Relaxed structures: amorphous Si0.8B0.2O1.63N0.18 on GaN

The learned potential PET-MAD made the insulator by melting and quenching. DFT then relaxed each cell, the stacks only partly.

A periodic stack with two interfaces, and hydrogen caps where the channel is cut (B9Ga120H18N129O81Si36), relaxed in r2SCAN:
393
Lattice="9.5674 5.5237 0 -9.5674 5.5237 0 0 0 48.2584" pbc="T T T"
Ga 3.225 5.543 0.003
Ga -1.602 8.267 0.04
Ga 4.744 2.748 0.076
Ga -4.664 2.819 0.099
Ga -1.745 2.815 0.106
Ga 6.376 5.426 0.096
Ga -6.494 5.518 0.064
N -0.028 1.927 0.491
N 3.204 7.426 0.461
N 3.121 1.861 0.645
N -4.83 4.654 0.623
N -1.651 4.668 0.598
N 1.61 4.656 0.62
N 1.481 10.097 0.636
N 4.746 4.578 0.696
N -0.001 7.348 0.692
N -3.233 7.401 0.682
N -1.596 10.097 0.694
N 6.363 7.277 0.784
Ga 0.002 1.848 2.549
Ga 3.179 7.379 2.542
Ga 3.179 1.847 2.603
Ga -4.785 4.621 2.591
Ga -1.601 4.628 2.572
Ga 1.592 4.613 2.583
Ga 4.782 4.599 2.625
Ga -3.189 7.371 2.604
Ga 0.004 7.366 2.591
Ga -1.589 10.118 2.607
Ga 1.566 10.11 2.571
Ga 6.378 7.348 2.676
N 0 0 3.237
N -4.784 2.762 3.237
N -1.595 2.762 3.237
N 1.595 2.762 3.237
N 4.784 2.762 3.237
N -6.378 5.524 3.237
N -3.189 5.524 3.237
N 0 5.524 3.237
N 3.189 5.524 3.237
N 6.378 5.524 3.237
N -1.595 8.286 3.237
N 1.595 8.286 3.237
Ga 0 0 5.194
Ga -4.784 2.762 5.194
Ga -1.595 2.762 5.194
Ga 1.595 2.762 5.194
Ga 4.784 2.762 5.194
Ga -6.378 5.524 5.194
Ga -3.189 5.524 5.194
Ga 0 5.524 5.194
Ga 3.189 5.524 5.194
Ga 6.378 5.524 5.194
Ga -1.595 8.286 5.194
Ga 1.595 8.286 5.194
N -3.189 1.841 5.835
N 0 1.841 5.835
N 3.189 1.841 5.835
N -7.973 4.603 5.835
N -4.784 4.603 5.835
N -1.595 4.603 5.835
N 1.595 4.603 5.835
N 4.784 4.603 5.835
N 7.973 4.603 5.835
N -3.189 7.365 5.835
N 0 7.365 5.835
N 3.189 7.365 5.835
Ga -3.189 1.841 7.792
Ga 0 1.841 7.792
Ga 3.189 1.841 7.792
Ga -7.973 4.603 7.792
Ga -4.784 4.603 7.792
Ga -1.595 4.603 7.792
Ga 1.595 4.603 7.792
Ga 4.784 4.603 7.792
Ga 7.973 4.603 7.792
Ga -3.189 7.365 7.792
Ga 0 7.365 7.792
Ga 3.189 7.365 7.792
N 0 0 8.432
N -4.784 2.762 8.432
N -1.595 2.762 8.432
N 1.595 2.762 8.432
N 4.784 2.762 8.432
N -6.378 5.524 8.432
N -3.189 5.524 8.432
N 0 5.524 8.432
N 3.189 5.524 8.432
N 6.378 5.524 8.432
N -1.595 8.286 8.432
N 1.595 8.286 8.432
Ga 0 0 10.389
Ga -4.784 2.762 10.389
Ga -1.595 2.762 10.389
Ga 1.595 2.762 10.389
Ga 4.784 2.762 10.389
Ga -6.378 5.524 10.389
Ga -3.189 5.524 10.389
Ga 0 5.524 10.389
Ga 3.189 5.524 10.389
Ga 6.378 5.524 10.389
Ga -1.595 8.286 10.389
Ga 1.595 8.286 10.389
N -3.189 1.841 11.029
N 0 1.841 11.029
N 3.189 1.841 11.029
N -7.973 4.603 11.029
N -4.784 4.603 11.029
N -1.595 4.603 11.029
N 1.595 4.603 11.029
N 4.784 4.603 11.029
N 7.973 4.603 11.029
N -3.189 7.365 11.029
N 0 7.365 11.029
N 3.189 7.365 11.029
H -3.189 1.841 12.049
H 0 1.841 12.049
H 3.189 1.841 12.049
H -7.973 4.603 12.049
H -1.595 4.603 12.049
H 4.784 4.603 12.049
H -3.189 7.365 12.049
H 0 7.365 12.049
H 3.189 7.365 12.049
H -3.189 1.841 16.009
H 0 1.841 16.009
H 3.189 1.841 16.009
H -7.973 4.603 16.009
H -1.595 4.603 16.009
H 4.784 4.603 16.009
H -3.189 7.365 16.009
H 0 7.365 16.009
H 3.189 7.365 16.009
N -3.189 1.841 17.029
N 0 1.841 17.029
N 3.189 1.841 17.029
N -7.973 4.603 17.029
N -4.784 4.603 17.029
N -1.595 4.603 17.029
N 1.595 4.603 17.029
N 4.784 4.603 17.029
N 7.973 4.603 17.029
N -3.189 7.365 17.029
N 0 7.365 17.029
N 3.189 7.365 17.029
Ga 0 0 17.669
Ga -4.784 2.762 17.669
Ga -1.595 2.762 17.669
Ga 1.595 2.762 17.669
Ga 4.784 2.762 17.669
Ga -6.378 5.524 17.669
Ga -3.189 5.524 17.669
Ga 0 5.524 17.669
Ga 3.189 5.524 17.669
Ga 6.378 5.524 17.669
Ga -1.595 8.286 17.669
Ga 1.595 8.286 17.669
N 0 0 19.626
N -4.784 2.762 19.626
N -1.595 2.762 19.626
N 1.595 2.762 19.626
N 4.784 2.762 19.626
N -6.378 5.524 19.626
N -3.189 5.524 19.626
N 0 5.524 19.626
N 3.189 5.524 19.626
N 6.378 5.524 19.626
N -1.595 8.286 19.626
N 1.595 8.286 19.626
Ga -3.189 1.841 20.266
Ga 0 1.841 20.266
Ga 3.189 1.841 20.266
Ga -7.973 4.603 20.266
Ga -4.784 4.603 20.266
Ga -1.595 4.603 20.266
Ga 1.595 4.603 20.266
Ga 4.784 4.603 20.266
Ga 7.973 4.603 20.266
Ga -3.189 7.365 20.266
Ga 0 7.365 20.266
Ga 3.189 7.365 20.266
N -3.189 1.841 22.223
N 0 1.841 22.223
N 3.189 1.841 22.223
N -7.973 4.603 22.223
N -4.784 4.603 22.223
N -1.595 4.603 22.223
N 1.595 4.603 22.223
N 4.784 4.603 22.223
N 7.973 4.603 22.223
N -3.189 7.365 22.223
N 0 7.365 22.223
N 3.189 7.365 22.223
Ga 0 0 22.863
Ga -4.784 2.762 22.863
Ga -1.595 2.762 22.863
Ga 1.595 2.762 22.863
Ga 4.784 2.762 22.863
Ga -6.378 5.524 22.863
Ga -3.189 5.524 22.863
Ga 0 5.524 22.863
Ga 3.189 5.524 22.863
Ga 6.378 5.524 22.863
Ga -1.595 8.286 22.863
Ga 1.595 8.286 22.863
N 0 0 24.82
N -4.784 2.762 24.82
N -1.595 2.762 24.82
N 1.595 2.762 24.82
N 4.784 2.762 24.82
N -6.378 5.524 24.82
N -3.189 5.524 24.82
N 0 5.524 24.82
N 3.189 5.524 24.82
N 6.378 5.524 24.82
N -1.595 8.286 24.82
N 1.595 8.286 24.82
Ga 4.777 4.581 25.417
Ga 0.005 7.347 25.449
Ga 3.192 7.363 25.436
Ga -1.576 10.119 25.441
Ga 3.186 1.846 25.491
Ga -3.178 1.864 25.461
Ga 0.013 1.861 25.539
Ga -7.956 4.6 25.479
Ga -4.787 4.607 25.465
Ga -1.596 4.594 25.506
Ga 1.587 4.6 25.487
Ga -3.189 7.375 25.468
N -4.763 4.586 27.387
N 1.605 4.616 27.426
N 4.825 4.55 27.351
N 0.03 7.3 27.376
N 3.219 7.349 27.354
N -6.352 7.369 27.406
N -3.133 7.397 27.392
N -1.553 10.138 27.416
N 1.645 10.084 27.442
N -3.144 1.843 27.454
N 0.059 1.88 27.542
N -1.596 4.552 27.471
Ga 6.388 5.507 27.765
Ga -4.769 2.771 28.02
Ga -3.179 5.535 28.024
Ga 3.238 5.502 27.979
Ga 1.605 8.218 27.968
Ga -1.531 8.258 28.035
Ga -9.495 5.537 28.068
Ga -6.337 5.531 28.099
Ga -0.003 5.482 28.101
Ga -4.731 8.256 28.126
Ga 1.701 2.804 28.207
Ga -1.563 2.743 28.26
O -0.893 8.351 29.74
N 3.671 5.465 29.828
O -3.437 5.887 29.759
O 1.889 7.609 29.837
O 4.599 8.076 29.828
O 0.217 10.821 29.848
O -0.251 5.343 29.923
O -6.102 5.743 29.881
O 2.058 3.275 29.956
N -4.868 8.235 30.044
O -1.693 2.544 30.088
Si -4.781 6.52 30.429
Si 3.547 7.034 30.387
Si 3.478 3.861 30.505
Si -0.527 9.64 30.622
O 7.645 4.689 31.211
Si 1.453 7.716 31.432
Si -0.557 5.266 31.459
Si -1.836 2.775 31.675
O 2.983 7.383 31.909
N 0.529 9.028 31.893
O -3.138 3.722 32.002
O -4.541 6.116 32.003
O 3.535 4.284 32.089
O -1.86 6.009 32.085
O 0.65 6.345 32.135
N -0.481 3.741 32.302
Si -3.27 5.264 32.512
O -1.969 1.403 32.562
Si 7.386 5.321 32.665
O 5.916 4.893 33.117
Si 4.467 4.271 33.4
B 0.502 6.427 33.614
Si 0.21 9.215 33.582
O 1.75 2.846 33.666
O -1.117 10.128 33.671
Si 0.362 3.662 33.815
O 4.401 2.703 33.898
O -3.407 5.215 34.127
O 0.268 7.64 34.138
O 0.631 5.256 34.229
O 1.407 9.916 34.389
Si 2.981 2.304 34.597
O 3.901 5.147 34.662
O -6.822 6.255 34.839
B -8.031 5.62 34.978
O -0.354 3.051 35.146
B -2.941 5.372 35.367
O 0.47 0.629 35.634
O -1.766 5.996 35.652
O 2.959 3.125 35.992
O -1.572 8.657 36.038
Si 3.768 4.518 36.168
Si -0.053 1.98 36.365
O -3.708 4.835 36.408
O 5.276 4.002 36.638
Si -1.289 7.144 36.704
O 2.836 5.56 37.024
Si -2.816 8.983 37.119
O -1.421 1.825 37.196
O 0.217 6.729 37.196
O 1.069 2.359 37.473
B -3.235 4.322 37.513
O -2.571 7.44 37.751
Si 1.525 5.996 37.945
O 7.228 4.573 38.144
N -2.754 3.772 38.561
Si -1.807 2.407 38.704
O 0.994 4.665 38.66
Si 1.006 3.076 38.929
O 2.055 6.987 39.095
O -0.432 2.683 39.547
O 7.03 6.755 39.499
Si 6.857 5.172 39.586
O 2.218 2.617 39.912
O 5.341 4.879 40.064
O 0.487 8.695 40.229
Si 1.791 7.761 40.491
O -1.72 10.019 40.641
O 3.224 8.505 40.821
Si -0.661 9.051 41.331
Si 2.324 2.319 41.512
Si 4.838 5.392 41.537
O 5.354 6.961 41.663
O -7.683 6.279 41.785
O 1.327 6.969 41.848
N 3.262 5.215 41.911
Si 4.385 8.231 41.931
O -1.415 7.766 41.975
O -4.172 3.996 42.09
O 3.807 2.455 42.178
O 1.157 3.228 42.212
O -1.548 3.353 42.479
O 0.055 9.889 42.49
O 5.654 4.434 42.638
Si 2.438 6.268 42.837
Si -2.783 4.314 42.894
Si -8.668 5.642 42.907
O -2.244 5.82 42.99
Si -0.133 2.876 43.116
B -1.441 6.959 43.071
Si 4.682 3.308 43.261
N 3.434 7.724 43.349
O -0.115 1.288 43.37
O -7.84 5.065 44.161
O 1.743 5.714 44.23
O -0.687 7.243 44.193
O -3.845 7.906 44.185
O 3.658 3.838 44.429
O -3.26 3.885 44.415
O 0.044 3.655 44.537
B 3.786 8.095 44.623
O -5.565 6.169 44.67
O -2.011 1.662 45.153
Si -6.674 5.136 45.213
Si 0.985 4.734 45.274
O 4.927 7.235 45.349
Si -3.189 2.698 45.432
O -5.961 3.637 45.417
Si -4.455 7.069 45.421
B 3.501 3.821 45.782
Si -0.287 7.324 45.772
B 5.067 5.948 46.011
B 7.636 6.078 45.998
O 2.077 3.734 46.228
N 0.09 5.698 46.334
O 1.026 8.204 46.289
O 4.374 2.781 46.431
O 3.879 5.304 46.38
N 6.336 5.552 46.46
O 8.834 5.716 46.466
O -3.698 6.133 46.456
O -1.577 7.952 46.527
O -7.137 5.672 46.641
O -3.199 3.213 46.964
Ga 1.478 8.294 48.08
Ga 1.611 2.854 48.199
Ga 9.495 5.526 48.158
Ga -3.254 5.611 48.154
Ga -0.013 5.56 48.195

A periodic stack with two interfaces, and hydrogen caps where the channel is cut (B9Ga120H18N129O81Si36), relaxed in r2SCAN:
393
Lattice="9.5674 5.5237 0 -9.5674 5.5237 0 0 0 47.5349" pbc="T T T"
Ga -3.208 5.458 0.014
Ga 3.242 5.502 0.008
Ga -0.028 5.518 0.091
Ga 9.463 5.555 0.075
Ga 4.768 8.186 0.115
Ga -1.643 8.295 0.141
Ga 1.638 2.79 0.204
N -6.318 7.382 0.544
N 0.001 1.885 0.585
N -4.781 4.532 0.637
N 4.894 4.602 0.553
N -7.982 4.686 0.567
N -3.227 7.28 0.641
N 0.005 7.394 0.6
N -3.156 1.825 0.687
N -1.629 4.593 0.688
N 1.596 4.622 0.674
N 3.123 7.327 0.68
N -1.548 10.105 0.806
Ga 4.81 4.598 2.543
Ga -0.012 1.846 2.61
Ga -7.972 4.617 2.568
Ga -4.778 4.594 2.598
Ga -1.609 4.599 2.617
Ga 1.596 4.617 2.632
Ga -3.206 7.35 2.591
Ga -6.351 7.362 2.566
Ga 0.005 7.377 2.588
Ga 3.175 7.357 2.613
Ga 6.385 7.359 2.607
Ga 7.973 4.606 2.684
N 0 0 3.237
N -4.784 2.762 3.237
N -1.595 2.762 3.237
N 1.595 2.762 3.237
N 4.784 2.762 3.237
N -6.378 5.524 3.237
N -3.189 5.524 3.237
N 0 5.524 3.237
N 3.189 5.524 3.237
N 6.378 5.524 3.237
N -1.595 8.286 3.237
N 1.595 8.286 3.237
Ga 0 0 5.194
Ga -4.784 2.762 5.194
Ga -1.595 2.762 5.194
Ga 1.595 2.762 5.194
Ga 4.784 2.762 5.194
Ga -6.378 5.524 5.194
Ga -3.189 5.524 5.194
Ga 0 5.524 5.194
Ga 3.189 5.524 5.194
Ga 6.378 5.524 5.194
Ga -1.595 8.286 5.194
Ga 1.595 8.286 5.194
N -3.189 1.841 5.835
N 0 1.841 5.835
N 3.189 1.841 5.835
N -7.973 4.603 5.835
N -4.784 4.603 5.835
N -1.595 4.603 5.835
N 1.595 4.603 5.835
N 4.784 4.603 5.835
N 7.973 4.603 5.835
N -3.189 7.365 5.835
N 0 7.365 5.835
N 3.189 7.365 5.835
Ga -3.189 1.841 7.792
Ga 0 1.841 7.792
Ga 3.189 1.841 7.792
Ga -7.973 4.603 7.792
Ga -4.784 4.603 7.792
Ga -1.595 4.603 7.792
Ga 1.595 4.603 7.792
Ga 4.784 4.603 7.792
Ga 7.973 4.603 7.792
Ga -3.189 7.365 7.792
Ga 0 7.365 7.792
Ga 3.189 7.365 7.792
N 0 0 8.432
N -4.784 2.762 8.432
N -1.595 2.762 8.432
N 1.595 2.762 8.432
N 4.784 2.762 8.432
N -6.378 5.524 8.432
N -3.189 5.524 8.432
N 0 5.524 8.432
N 3.189 5.524 8.432
N 6.378 5.524 8.432
N -1.595 8.286 8.432
N 1.595 8.286 8.432
Ga 0 0 10.389
Ga -4.784 2.762 10.389
Ga -1.595 2.762 10.389
Ga 1.595 2.762 10.389
Ga 4.784 2.762 10.389
Ga -6.378 5.524 10.389
Ga -3.189 5.524 10.389
Ga 0 5.524 10.389
Ga 3.189 5.524 10.389
Ga 6.378 5.524 10.389
Ga -1.595 8.286 10.389
Ga 1.595 8.286 10.389
N -3.189 1.841 11.029
N 0 1.841 11.029
N 3.189 1.841 11.029
N -7.973 4.603 11.029
N -4.784 4.603 11.029
N -1.595 4.603 11.029
N 1.595 4.603 11.029
N 4.784 4.603 11.029
N 7.973 4.603 11.029
N -3.189 7.365 11.029
N 0 7.365 11.029
N 3.189 7.365 11.029
H -3.189 1.841 12.049
H 0 1.841 12.049
H 3.189 1.841 12.049
H -7.973 4.603 12.049
H -1.595 4.603 12.049
H 4.784 4.603 12.049
H -3.189 7.365 12.049
H 0 7.365 12.049
H 3.189 7.365 12.049
H -3.189 1.841 16.009
H 0 1.841 16.009
H 3.189 1.841 16.009
H -7.973 4.603 16.009
H -1.595 4.603 16.009
H 4.784 4.603 16.009
H -3.189 7.365 16.009
H 0 7.365 16.009
H 3.189 7.365 16.009
N -3.189 1.841 17.029
N 0 1.841 17.029
N 3.189 1.841 17.029
N -7.973 4.603 17.029
N -4.784 4.603 17.029
N -1.595 4.603 17.029
N 1.595 4.603 17.029
N 4.784 4.603 17.029
N 7.973 4.603 17.029
N -3.189 7.365 17.029
N 0 7.365 17.029
N 3.189 7.365 17.029
Ga 0 0 17.669
Ga -4.784 2.762 17.669
Ga -1.595 2.762 17.669
Ga 1.595 2.762 17.669
Ga 4.784 2.762 17.669
Ga -6.378 5.524 17.669
Ga -3.189 5.524 17.669
Ga 0 5.524 17.669
Ga 3.189 5.524 17.669
Ga 6.378 5.524 17.669
Ga -1.595 8.286 17.669
Ga 1.595 8.286 17.669
N 0 0 19.626
N -4.784 2.762 19.626
N -1.595 2.762 19.626
N 1.595 2.762 19.626
N 4.784 2.762 19.626
N -6.378 5.524 19.626
N -3.189 5.524 19.626
N 0 5.524 19.626
N 3.189 5.524 19.626
N 6.378 5.524 19.626
N -1.595 8.286 19.626
N 1.595 8.286 19.626
Ga -3.189 1.841 20.266
Ga 0 1.841 20.266
Ga 3.189 1.841 20.266
Ga -7.973 4.603 20.266
Ga -4.784 4.603 20.266
Ga -1.595 4.603 20.266
Ga 1.595 4.603 20.266
Ga 4.784 4.603 20.266
Ga 7.973 4.603 20.266
Ga -3.189 7.365 20.266
Ga 0 7.365 20.266
Ga 3.189 7.365 20.266
N -3.189 1.841 22.223
N 0 1.841 22.223
N 3.189 1.841 22.223
N -7.973 4.603 22.223
N -4.784 4.603 22.223
N -1.595 4.603 22.223
N 1.595 4.603 22.223
N 4.784 4.603 22.223
N 7.973 4.603 22.223
N -3.189 7.365 22.223
N 0 7.365 22.223
N 3.189 7.365 22.223
Ga 0 0 22.863
Ga -4.784 2.762 22.863
Ga -1.595 2.762 22.863
Ga 1.595 2.762 22.863
Ga 4.784 2.762 22.863
Ga -6.378 5.524 22.863
Ga -3.189 5.524 22.863
Ga 0 5.524 22.863
Ga 3.189 5.524 22.863
Ga 6.378 5.524 22.863
Ga -1.595 8.286 22.863
Ga 1.595 8.286 22.863
N 0 0 24.82
N -4.784 2.762 24.82
N -1.595 2.762 24.82
N 1.595 2.762 24.82
N 4.784 2.762 24.82
N -6.378 5.524 24.82
N -3.189 5.524 24.82
N 0 5.524 24.82
N 3.189 5.524 24.82
N 6.378 5.524 24.82
N -1.595 8.286 24.82
N 1.595 8.286 24.82
Ga 1.586 4.599 25.449
Ga 3.176 7.377 25.427
Ga -3.172 1.847 25.466
Ga -0.007 1.838 25.486
Ga 3.183 1.845 25.477
Ga -4.789 4.595 25.462
Ga -1.596 4.603 25.474
Ga 4.812 4.606 25.483
Ga -3.193 7.371 25.461
Ga -0.018 7.359 25.485
Ga -1.583 10.12 25.483
Ga 1.587 10.128 25.491
N -0.002 1.827 27.409
N 3.175 1.832 27.427
N -3.152 1.872 27.386
N -4.829 4.544 27.424
N -1.615 4.632 27.39
N 1.625 4.614 27.383
N -3.241 7.378 27.375
N -0.066 7.356 27.423
N 3.124 7.378 27.366
N -1.55 10.095 27.415
N 4.864 4.659 27.5
N 1.586 10.117 27.478
Ga 3.209 5.544 27.832
Ga -6.383 5.527 28.01
Ga -3.209 5.529 27.98
Ga 4.785 8.204 27.996
Ga -0.011 0.025 28.099
Ga -1.582 2.776 28.128
Ga 1.598 2.775 28.1
Ga 4.779 2.76 28.11
Ga -0.013 5.541 28.094
Ga 6.512 5.602 28.126
Ga 1.518 8.25 28.072
Ga -1.658 8.269 28.1
O 7.476 6.051 29.637
O 4.642 7.399 29.636
O -3.75 5.772 29.692
O 1.115 2.954 29.826
O 4.113 2.961 29.784
O -1.259 3.272 29.85
O 1.188 8.071 29.844
O -2.12 8.235 29.847
B 0.021 3.798 29.945
O 0.176 5.17 29.854
O -9.166 5.576 30.068
O -6.396 5.566 30.07
Si -4.786 5.236 30.732
B 4.343 3.837 30.79
B 4.208 7.909 30.811
Si -7.804 5.518 31.048
Si 8.398 5.893 30.951
O 5.611 4.222 31.133
Si -2.566 8.89 31.234
N -4.851 3.628 31.327
Si 1.688 8.061 31.357
O 3.292 4.404 31.459
O 3.143 7.328 31.453
O -1.449 9.979 31.68
O 1.829 9.633 31.802
N -0.953 1.574 32.036
O 1.735 1.142 32.151
N -4.564 5.671 32.355
O -2.842 7.792 32.409
O 0.948 3.621 32.465
O 0.816 7.351 32.53
B -4.796 4.238 32.638
Si 0.459 2.078 32.713
Si 2.436 4.164 32.791
Si -3.557 6.658 33.289
O 3.241 3.066 33.677
O 2.312 5.491 33.699
O -4.881 3.739 33.898
Si 1.584 6.904 33.892
O -2.439 5.839 34.23
O 2.688 8.022 34.267
O 0.417 2.023 34.353
B 3.79 8.643 34.712
N -4.421 7.05 34.758
Si 3.759 2.421 35.049
O 0.578 6.777 35.161
Si -3.217 6.213 35.625
O -6.965 6.96 35.694
Si 0.983 1.677 35.791
O -0.148 8.957 35.806
O 4.141 3.667 36.04
B 0.063 7.624 36.065
O 4.021 8.702 36.069
O 0.02 0.497 36.363
O -3.518 4.901 36.557
O -2.49 7.243 36.624
O 0.907 2.872 36.91
Si -0.086 10.075 36.987
Si -4.643 3.946 37.172
O -0.269 7.159 37.343
O 3.8 5.957 37.378
Si 4.204 4.371 37.466
B -1.591 7.229 37.642
O 1.31 9.851 37.721
O 5.67 4.309 38.149
O -5.68 4.838 38.084
O -1.284 9.822 38.072
N -4.133 2.643 38.196
Si 1.581 3.138 38.345
O 3.118 3.607 38.39
Si 4.046 7.117 38.462
Si -7.03 4.16 38.688
O 2.789 8.081 38.801
Si 6.992 4.777 38.935
O -2.075 7.304 38.913
O 0.701 4.319 39.019
O 7.248 6.365 38.994
O 1.501 1.799 39.274
Si -2.893 2.295 39.329
O -1.661 3.309 39.479
O 4.329 6.356 39.901
Si -0.459 4.173 40.103
O -7.43 4.879 40.09
Si -1.984 6.866 40.438
O 6.8 4.307 40.513
Si -7.55 6.441 40.514
O -1.05 5.583 40.568
O -3.587 2.243 40.834
O -3.5 6.604 40.917
B 4.718 7.25 40.862
O -6.096 6.936 41.056
O -1.332 7.949 41.446
O 0.257 3.668 41.492
O -5.046 4.583 41.533
O 0.955 1.061 41.72
Si -4.823 6.181 41.7
N 3.801 7.799 41.821
Si -2.064 9.332 41.894
O 1.422 5.98 42.071
O -0.892 10.369 42.292
B -5.239 3.555 42.374
Si 2.45 7.104 42.584
Si 0.507 4.712 42.691
Si 0.173 0.361 42.918
O 1.571 8.27 43.199
O 3.972 3.759 43.448
O -0.968 4.834 43.396
N -4.658 6.516 43.387
N -2.969 8.994 43.389
O -0.672 1.411 43.822
N -4.939 3.635 43.789
O 1.525 4.309 43.891
O -8.232 5.219 43.884
O 3.42 6.387 43.868
Si -4.475 8.191 43.937
O 6.231 6.892 44.05
Si 3.022 4.72 44.32
O -1.667 7.005 44.425
Si 4.791 7.546 44.432
Si 1.162 9.22 44.434
Si -4.672 5.236 44.575
Si -1.878 8.568 44.658
O -0.421 9.217 44.687
Si -1.498 5.469 44.792
Si -1.898 1.533 44.865
O -3.121 5.196 45.4
O -4.706 7.999 45.515
O -1.794 2.935 45.662
O -5.76 5.395 45.721
O 1.898 8.666 45.734
O 3.162 4.737 45.885
O -0.345 5.339 45.872
O 4.634 7.446 45.992
O 7.799 5.936 46.071
O -2.43 8.873 46.132
Ga -4.685 8.307 47.313
Ga -6.32 5.511 47.45
Ga -1.634 2.797 47.498
Ga 6.545 5.521 47.512
Ga 1.608 8.332 47.507
